Relaxed surfaces of Mg2AlLiF8 (P-421m)

Miller indices refer to the conventional cell with roughly a = 4.5 Å, c = 12.0 Å. A slab's termination, or an adsorbate's site, needn't be the most stable one. Unless it was free, the lattice is the bulk crystal's, which may come from another functional.

A (001) slab (2 Al, 16 F, 2 Li and 4 Mg atoms), relaxed in r2SCAN with the first 15 atoms held:
24
Lattice="4.5723 0 0 0 4.5723 0 0 0 24.861" pbc="T T F"
F 0.988 1.298 5.888
F 3.585 3.274 5.888
Mg 2.286 0 6.207
Mg 0 2.286 7.261
F 3.231 0.945 7.541
F 1.341 3.627 7.541
Li 2.286 0 8.899
F 0.873 1.413 9.114
F 3.7 3.159 9.114
Al 0 2.286 10.362
F 3.3 1.014 10.515
F 1.272 3.559 10.515
Mg 2.286 0 11.797
F 0.864 1.422 11.818
F 3.708 3.15 11.818
F 3.147 0.861 13.417
Mg 0 2.286 13.41
F 1.425 3.711 13.417
F 1.005 1.281 14.737
F 3.568 3.291 14.737
Al 2.286 0 14.935
F 3.222 0.936 16.062
Li 0 2.286 16.134
F 1.35 3.636 16.062

A (001) slab with CO added as an adsorbate (4 Al, 1 C, 32 F, 4 Li, 8 Mg and 1 O atoms), relaxed in r2SCAN with the first 30 atoms held:
50
Lattice="4.5723 4.5723 0 -4.5723 4.5723 0 0 0 24.861" pbc="T T F"
Li 0 2.286 6.209
Li 0 6.858 6.209
F -3.223 3.635 6.297
F 1.349 3.635 6.297
F -1.349 5.509 6.297
F 3.223 5.509 6.297
Al -2.286 4.572 7.426
Al 2.286 4.572 7.426
F 1.007 1.279 7.611
F -1.007 3.293 7.611
F 1.007 5.852 7.611
F -1.007 7.865 7.611
Mg 0 2.286 8.925
F -3.15 3.708 8.946
F 1.422 3.708 8.946
F -1.422 5.437 8.946
F 3.15 5.437 8.946
Mg 0 6.858 8.925
F 0.864 1.422 10.543
F -0.864 3.15 10.543
F 0.864 5.994 10.543
F -0.864 7.723 10.543
Mg -2.286 4.572 10.564
Mg 2.286 4.572 10.564
F -3.3 3.559 11.846
F 1.272 3.559 11.846
F -1.272 5.586 11.846
F 3.3 5.586 11.846
Al 0 2.286 11.999
Al 0 6.858 11.999
F 0.878 1.407 13.234
F -0.879 3.164 13.235
F 0.879 5.986 13.241
F -0.873 7.738 13.24
Li 2.27 4.556 13.437
Li -2.288 4.571 13.495
F 1.335 3.618 14.809
F -1.329 5.531 14.834
F 3.215 5.501 14.778
F -3.218 3.641 14.87
Mg -0.014 2.272 15.065
Mg 0.014 6.871 15.097
Mg 2.289 4.574 16.123
Mg -2.248 4.612 16.22
F 0.928 1.279 16.438
F -1.006 3.216 16.437
F 0.975 5.849 16.493
F -1.007 7.831 16.495
C -1.284 5.566 18.194
O -0.829 6.012 19.118

A (001) slab with CO added as an adsorbate (4 Al, 1 C, 32 F, 4 Li, 8 Mg and 1 O atoms), relaxed in r2SCAN with the first 30 atoms held:
50
Lattice="4.5723 4.5723 0 -4.5723 4.5723 0 0 0 24.861" pbc="T T F"
F 0.988 1.298 5.888
F -0.988 3.274 5.888
F 0.988 5.871 5.888
F -0.988 7.846 5.888
Mg -2.286 4.572 6.207
Mg 2.286 4.572 6.207
Mg 0 2.286 7.261
Mg 0 6.858 7.261
F -3.231 3.627 7.541
F 1.341 3.627 7.541
F -1.341 5.517 7.541
F 3.231 5.517 7.541
Li -2.286 4.572 8.899
Li 2.286 4.572 8.899
F 0.873 1.413 9.114
F -0.873 3.159 9.114
F 0.873 5.986 9.114
F -0.873 7.731 9.114
Al 0 2.286 10.362
Al 0 6.858 10.362
F -3.3 3.559 10.515
F 1.272 3.559 10.515
F -1.272 5.586 10.515
F 3.3 5.586 10.515
F 0.864 1.422 11.818
F -0.864 3.15 11.818
Mg -2.286 4.572 11.797
Mg 2.286 4.572 11.797
F 0.864 5.994 11.818
F -0.864 7.723 11.818
Mg 0.002 2.285 13.421
F -3.151 3.714 13.419
F 1.425 3.711 13.413
F -1.428 5.438 13.418
F 3.147 5.433 13.413
Mg 0.001 6.858 13.403
F 1.006 1.281 14.746
F -1.012 3.298 14.734
F 1.002 5.857 14.732
F -1.001 7.86 14.731
Al -2.291 4.577 14.933
Al 2.287 4.572 14.926
F -3.215 3.635 16.075
F 1.358 3.639 16.053
F -1.348 5.502 16.074
F 3.22 5.502 16.053
Li -0.008 6.867 16.116
Li -0.044 2.33 16.198
C -0.979 3.298 18.09
O -1.481 3.833 18.941

A (001) slab with CO added as an adsorbate (4 Al, 1 C, 32 F, 4 Li, 8 Mg and 1 O atoms), relaxed in r2SCAN with the first 30 atoms held:
50
Lattice="4.5723 4.5723 0 -4.5723 4.5723 0 0 0 24.861" pbc="T T F"
Li 0 2.286 6.209
Li 0 6.858 6.209
F -3.223 3.635 6.297
F 1.349 3.635 6.297
F -1.349 5.509 6.297
F 3.223 5.509 6.297
Al -2.286 4.572 7.426
Al 2.286 4.572 7.426
F 1.007 1.279 7.611
F -1.007 3.293 7.611
F 1.007 5.852 7.611
F -1.007 7.865 7.611
Mg 0 2.286 8.925
F -3.15 3.708 8.946
F 1.422 3.708 8.946
F -1.422 5.437 8.946
F 3.15 5.437 8.946
Mg 0 6.858 8.925
F 0.864 1.422 10.543
F -0.864 3.15 10.543
F 0.864 5.994 10.543
F -0.864 7.723 10.543
Mg -2.286 4.572 10.564
Mg 2.286 4.572 10.564
F -3.3 3.559 11.846
F 1.272 3.559 11.846
F -1.272 5.586 11.846
F 3.3 5.586 11.846
Al 0 2.286 11.999
Al 0 6.858 11.999
F 0.879 1.413 13.24
F -0.874 3.165 13.24
F 0.875 5.976 13.234
F -0.883 7.733 13.235
Li -2.271 4.588 13.439
Li 2.279 4.568 13.487
F -3.226 3.636 14.77
F -1.341 5.518 14.821
F 3.225 5.513 14.841
F 1.335 3.626 14.859
Mg -0.008 2.281 15.097
Mg 0.004 6.866 15.069
Mg -2.306 4.555 16.126
Mg 2.281 4.572 16.208
F 1.01 5.928 16.438
F -0.938 7.869 16.439
F 0.985 1.292 16.487
F -0.998 3.272 16.486
O 1.463 3.756 18.223
C 0.815 3.091 18.864
